Relaxed structures: Mo0.5W0.5Te2 on MoTeSe

In the stack, the two sheets are strained by up to about 3% to share a cell.

The stack (Mo19Se13Te37W6), relaxed in r2SCAN+rVV10:
75
Lattice="12.3089 0 0 -6.1545 10.6599 0 0 0 24.7331" pbc="T T F"
Te 7.101 0.273 6.997
Te 3.787 1.093 6.997
Te 0.473 1.913 6.997
Te 9.469 2.733 6.997
Te 6.155 3.553 6.997
Te 2.841 4.373 6.996
Te -0.473 5.193 6.996
Te 8.522 6.013 6.997
Te 5.208 6.833 6.997
Te 1.894 7.653 6.996
Te -1.42 8.473 6.997
Te -4.734 9.293 6.997
Te 4.261 10.113 6.997
Mo 0 0 8.853
Mo 8.994 0.819 8.852
Mo 5.681 1.641 8.852
Mo 2.368 2.461 8.852
Mo -0.946 3.278 8.851
Mo 8.049 4.099 8.852
Mo 4.736 4.921 8.852
Mo 1.421 5.74 8.85
Mo -1.894 6.559 8.851
Mo 7.102 7.38 8.853
Mo 3.787 8.201 8.852
Mo 0.472 9.021 8.851
Mo -2.841 9.84 8.853
Se 7.098 0.275 10.465
Se 3.789 1.095 10.465
Se 0.477 1.914 10.461
Se 9.469 2.731 10.464
Se 6.156 3.554 10.466
Se 2.844 4.376 10.459
Se -0.472 5.191 10.455
Se 8.522 6.009 10.463
Se 5.207 6.835 10.463
Se 1.89 7.656 10.457
Se -1.423 8.471 10.46
Se -4.734 9.292 10.465
Se 4.259 10.115 10.464
Te 2.36 0.171 14.14
Te 8.516 0.171 14.14
Te -0.719 1.947 14.139
Te 5.441 1.946 14.136
Te 2.358 3.72 14.145
Te 8.512 3.725 14.14
Te -0.717 5.502 14.146
Te 5.44 5.496 14.138
Te -3.794 7.279 14.141
Te 2.363 7.274 14.147
Te -0.711 9.057 14.142
Te 5.441 9.052 14.137
Mo 0.306 0.17 15.935
Mo 6.462 0.171 15.937
W 3.392 1.946 15.935
W 9.546 1.947 15.936
Mo 0.305 3.723 15.937
Mo 6.46 3.723 15.936
W -2.766 5.501 15.936
W 3.391 5.498 15.936
Mo 0.306 7.277 15.937
Mo 6.46 7.277 15.935
W -2.762 9.054 15.935
W 3.393 9.054 15.935
Te 2.36 0.17 17.727
Te 8.515 0.17 17.727
Te -0.715 1.947 17.73
Te 5.44 1.947 17.73
Te 2.36 3.723 17.727
Te 8.514 3.723 17.727
Te -0.715 5.5 17.73
Te 5.44 5.5 17.73
Te -3.795 7.277 17.727
Te 2.36 7.277 17.728
Te -0.715 9.053 17.73
Te 5.44 9.053 17.73
